Relaxed structures: Ni3In with Pt on 7 of 18 Ni sites

The cell and atoms relaxed within their starting symmetry. The learned potential PET-MAD chose the sites of any additives.

The crystal (In6Ni11Pt7), relaxed in r2SCAN:
24
Lattice="6.9801 0.0667 -0.0124 0.6106 6.9628 -0.0214 0.5366 0.488 7.0266" pbc="T T T"
Ni 6.916 5.406 0.47
Pt 2.335 6.45 0.548
In 5.464 3.092 0.576
Ni 3.028 1.802 0.661
Ni 6.659 0.765 1.66
Pt 0.972 3.005 1.742
In 4.797 6.452 1.7
Ni 3.386 4.136 1.816
Ni 2.029 0.87 2.82
Pt 4.42 2.025 2.893
In 1.238 5.459 2.875
Ni 5.722 4.285 3.01
Ni 2.385 3.202 3.998
In 6.956 2.046 4.09
Pt 3.639 5.504 4.09
Pt 6.134 6.681 4.087
Ni 4.742 3.371 5.169
In 3.279 1.061 5.26
Pt 7.186 4.458 5.281
Ni 1.476 6.755 5.376
Ni 5.096 5.711 6.329
In 2.679 4.443 6.439
Pt 5.781 1.11 6.484
Ni 1.208 2.123 6.541
